Relaxed structures: Pbcn W2C(101) on P-3m1 HfS2(0001)

1 cell of W2C(101) on 4 of HfS2(0001), with [010] along [1-100]; the film is strained by +3.7% and +3.6% in the plane and −2.5% along its normal. The learned potential PET-MAD placed the film on the substrate, for up to three pairs of terminations. DFT then relaxed up to 6 Å on each side of the interface, with the rest of the substrate held and the rest of the film rigid, and the same atoms of each slab alone.

The strained slab of Pbcn W2C(101) alone (14 C and 28 W atoms), relaxed in r2SCAN+rVV10:
42
Lattice="0 6.287 0 -7.2596 0 0 0 0 25.6" pbc="T T F"
W -0.237 3.626 7.099
C -3.767 4.08 7.796
W -5.23 2.608 7.915
C -0.171 5.524 7.893
W -5.261 5.521 8.106
W -2.32 2.677 8.498
W -2.252 5.402 8.485
W -7.22 0.799 9.367
W -7.224 3.972 9.541
C -2.088 0.871 9.708
C -5.715 2.401 9.834
W -4.232 0.797 9.954
W -4.29 4.024 10.115
W -1.939 2.411 11.176
W -1.974 5.612 11.225
C -0.516 4.005 11.545
C -4.115 5.641 11.504
W -6.304 2.433 11.816
W -6.266 5.595 11.772
W -3.965 4.029 12.913
W -3.958 0.886 12.952
C -6.106 0.853 13.214
C -2.499 2.459 13.217
W -1.003 0.871 13.469
W -1.012 4.02 13.517
W -5.977 2.46 14.588
W -5.993 5.635 14.684
C -4.533 4.038 14.921
C -0.884 5.609 14.93
W -3.069 2.431 15.206
W -3.015 5.587 15.165
W -0.671 0.88 16.417
W -0.625 3.953 16.36
C -2.87 0.899 16.633
C -6.487 2.418 16.725
W -5.05 0.902 16.809
W -4.952 3.922 16.93
W -2.598 2.727 17.762
W -2.917 5.573 17.902
W -7.041 5.484 18.194
C -4.954 5.648 18.256
C -1.382 4.222 18.45

The interface (14 C, 16 Hf, 32 S and 28 W atoms), relaxed in r2SCAN+rVV10:
90
Lattice="0 6.287 0 -7.2596 0 0 0 0 48" pbc="T T F"
S -5.446 1.04 7.448
S -1.817 1.04 7.448
S -3.632 4.183 7.448
S -0.002 4.183 7.448
Hf -5.45 3.13 8.884
Hf -1.82 3.13 8.884
Hf -3.635 6.273 8.884
Hf -0.005 6.273 8.884
S -3.633 2.088 10.318
S -0.003 2.088 10.318
S -5.448 5.232 10.318
S -1.818 5.232 10.318
S -5.445 1.048 13.329
S -1.815 1.048 13.329
S -3.63 4.191 13.329
S 0 4.191 13.329
Hf -3.63 0 14.765
Hf 0 0 14.765
Hf -5.445 3.143 14.765
Hf -1.815 3.143 14.765
S -3.63 2.096 16.201
S 0 2.096 16.201
S -5.445 5.239 16.201
S -1.815 5.239 16.201
S -5.445 1.048 19.215
S -1.815 1.048 19.215
S -3.63 4.191 19.215
S 0 4.191 19.215
Hf -3.63 0 20.651
Hf 0 0 20.651
Hf -5.445 3.143 20.651
Hf -1.815 3.143 20.651
S -3.63 2.096 22.086
S 0 2.096 22.086
S -5.445 5.239 22.086
S -1.815 5.239 22.086
S -3.688 4.256 24.982
S 0 4.304 25.016
S -5.481 1.013 25.095
S -1.814 0.965 25.055
Hf -1.836 3.138 26.24
Hf -5.505 3.165 26.379
Hf -3.652 6.282 26.545
Hf -0.012 0.037 26.609
S -3.64 2.23 27.784
S -0.12 2.212 27.92
S -1.825 5.063 27.999
S -5.391 5.193 28.046
W -3.559 5.494 29.852
C -2.198 0.75 30.03
C -5.769 2.206 30.215
W -3.768 2.163 30.192
W -0.543 2.033 30.435
W -0.817 5.532 30.606
W -5.724 0.496 31.458
W -5.662 3.781 31.572
C -0.551 3.692 31.716
C -4.141 5.314 31.818
W -2.675 3.752 32.007
W -2.681 0.579 32.155
W -0.352 5.291 33.19
W -0.388 2.25 33.31
C -6.163 0.624 33.471
C -2.523 2.24 33.521
W -4.674 2.225 33.776
W -4.687 5.386 33.834
W -2.371 0.639 34.92
W -2.363 3.783 34.959
C -4.512 3.75 35.221
C -0.904 5.356 35.224
W -6.677 0.629 35.524
W -6.668 3.768 35.477
W -4.37 5.343 36.624
W -4.367 2.212 36.675
C -6.542 2.239 36.883
C -2.927 0.626 36.959
W -1.427 2.194 37.18
W -1.462 5.339 37.223
W -6.356 0.677 38.309
W -6.386 3.7 38.433
C -4.918 5.322 38.601
C -1.278 3.755 38.664
W -3.39 3.775 38.896
W -3.35 0.537 39.014
W -0.966 5.546 39.816
W -1.23 2.062 39.924
W -5.36 2.158 40.271
C -3.28 2.223 40.302
W -5.618 5.439 40.442
C -6.937 0.78 40.588

The strained slab of Pbcn W2C(101) alone (14 C and 28 W atoms), relaxed in r2SCAN+rVV10:
42
Lattice="0 6.287 0 -7.2596 0 0 0 0 24" pbc="T T F"
C -2.169 0.802 6.59
W -3.46 5.442 6.787
C -5.839 2.244 6.887
W -3.767 2.177 6.954
W -0.605 2.075 7.262
W -0.848 5.565 7.399
W -5.749 0.517 8.198
W -5.74 3.773 8.31
C -0.601 3.759 8.529
C -4.191 5.334 8.615
W -2.737 3.717 8.796
W -2.727 0.678 8.881
W -0.429 2.217 10.022
W -0.414 5.359 9.976
C -6.201 0.629 10.229
C -2.572 2.254 10.321
W -4.729 2.213 10.57
W -4.72 5.392 10.596
W -2.421 0.65 11.695
W -2.414 3.794 11.734
C -4.563 3.761 11.997
C -0.955 5.367 11.999
W -6.728 0.64 12.299
W -6.719 3.779 12.252
W -4.42 5.354 13.4
W -4.417 2.223 13.45
C -2.978 0.637 13.734
C -6.593 2.25 13.659
W -1.478 2.205 13.955
W -1.513 5.35 13.998
W -6.406 0.688 15.084
W -6.437 3.711 15.208
C -1.329 3.766 15.439
C -4.969 5.333 15.376
W -3.441 3.786 15.672
W -3.401 0.548 15.79
W -1.017 5.557 16.592
W -1.281 2.073 16.699
W -5.41 2.169 17.046
C -3.33 2.234 17.077
W -5.668 5.45 17.217
C -6.988 0.791 17.363

The interface (14 C, 16 Hf, 32 S and 28 W atoms), relaxed in r2SCAN+rVV10:
90
Lattice="0 6.287 0 -7.2596 0 0 0 0 48" pbc="T T F"
S -5.446 1.04 7.093
S -1.817 1.04 7.093
S -3.632 4.183 7.093
S -0.002 4.183 7.093
Hf -5.45 3.13 8.528
Hf -1.82 3.13 8.528
Hf -3.635 6.273 8.528
Hf -0.005 6.273 8.528
S -3.633 2.088 9.963
S -0.003 2.088 9.963
S -5.448 5.232 9.963
S -1.818 5.232 9.963
S -5.445 1.048 12.974
S -1.815 1.048 12.974
S -3.63 4.191 12.974
S 0 4.191 12.974
Hf -3.63 0 14.41
Hf 0 0 14.41
Hf -5.445 3.143 14.41
Hf -1.815 3.143 14.41
S -3.63 2.096 15.846
S 0 2.096 15.846
S -5.445 5.239 15.846
S -1.815 5.239 15.846
S -5.445 1.048 18.859
S -1.815 1.048 18.859
S -3.63 4.191 18.859
S 0 4.191 18.859
Hf -3.63 0 20.295
Hf 0 0 20.295
Hf -5.445 3.143 20.295
Hf -1.815 3.143 20.295
S -3.63 2.096 21.731
S 0 2.096 21.731
S -5.445 5.239 21.731
S -1.815 5.239 21.731
S -7.231 4.22 24.686
S -3.651 4.211 24.712
S -5.429 1.024 24.785
S -1.819 0.97 24.75
Hf -1.799 3.14 26.003
Hf -5.475 3.17 26.134
Hf -7.243 6.275 26.228
Hf -3.639 6.25 26.22
S -3.597 2.156 27.577
S -0.065 2.164 27.602
S -1.759 5.129 27.679
S -5.441 5.215 27.683
C -2.041 0.705 29.862
C -5.692 2.084 29.938
W -3.678 1.99 30.015
W -0.46 2.063 30.11
W -0.834 5.418 30.153
W -5.772 0.354 31.185
W -5.669 3.643 31.341
C -0.587 3.638 31.38
C -4.243 5.164 31.377
W -2.728 3.711 31.704
W -2.77 0.274 31.794
W -0.382 5.143 32.871
W -0.4 2.106 32.972
C -2.525 2.08 33.149
C -6.196 0.491 33.156
W -4.658 2.075 33.402
W -4.73 5.231 33.52
W -2.345 0.494 34.556
W -2.404 3.621 34.618
C -4.529 3.586 34.883
C -0.921 5.192 34.885
W -6.685 3.604 35.138
W -6.694 0.465 35.185
W -4.396 2.054 36.33
W -4.399 5.167 36.287
C -2.919 0.463 36.54
C -6.563 2.081 36.574
W -1.453 2.06 36.874
W -1.477 5.177 36.914
W -6.411 0.484 37.959
W -6.441 3.529 38.137
C -4.981 5.128 38.258
C -1.33 3.624 38.398
W -3.487 0.443 38.527
W -3.453 3.539 38.658
W -1.186 1.87 39.609
W -1.095 5.409 39.613
W -5.416 1.995 40.011
C -6.892 0.527 40.2
C -3.256 2.031 40.154
W -5.439 5.329 40.178
W -3.171 0.151 40.951

The strained slab of Pbcn W2C(101) alone (14 C and 28 W atoms), relaxed in r2SCAN+rVV10:
42
Lattice="0 6.287 0 -7.2596 0 0 0 0 25.6" pbc="T T F"
C -2.051 0.666 7.118
W -3.647 1.946 7.443
C -5.733 2.085 7.363
W -0.523 1.996 7.717
W -0.821 5.436 7.814
W -5.753 0.352 8.669
W -5.687 3.634 8.775
C -0.597 3.621 8.934
C -4.231 5.152 8.892
W -2.8 0.377 9.186
W -2.759 3.638 9.175
W -0.407 2.074 10.43
W -0.36 5.136 10.381
C -6.185 0.468 10.66
C -2.556 2.057 10.65
W -4.685 2.045 10.932
W -4.711 5.22 11.01
W -2.408 0.449 12.05
W -2.414 3.604 12.129
C -4.546 3.569 12.385
C -0.938 5.175 12.387
W -6.702 3.587 12.64
W -6.711 0.449 12.687
W -4.414 2.037 13.832
W -4.417 5.151 13.789
C -2.937 0.447 14.042
C -6.581 2.064 14.076
W -1.47 2.044 14.376
W -1.495 5.16 14.416
W -6.429 0.467 15.461
W -6.459 3.512 15.639
C -4.999 5.111 15.76
C -1.347 3.607 15.9
W -3.504 0.426 16.028
W -3.47 3.523 16.16
W -1.204 1.854 17.111
W -1.112 5.393 17.115
W -5.434 1.979 17.513
C -6.909 0.51 17.702
C -3.274 2.015 17.656
W -5.456 5.313 17.679
W -3.189 0.135 18.453
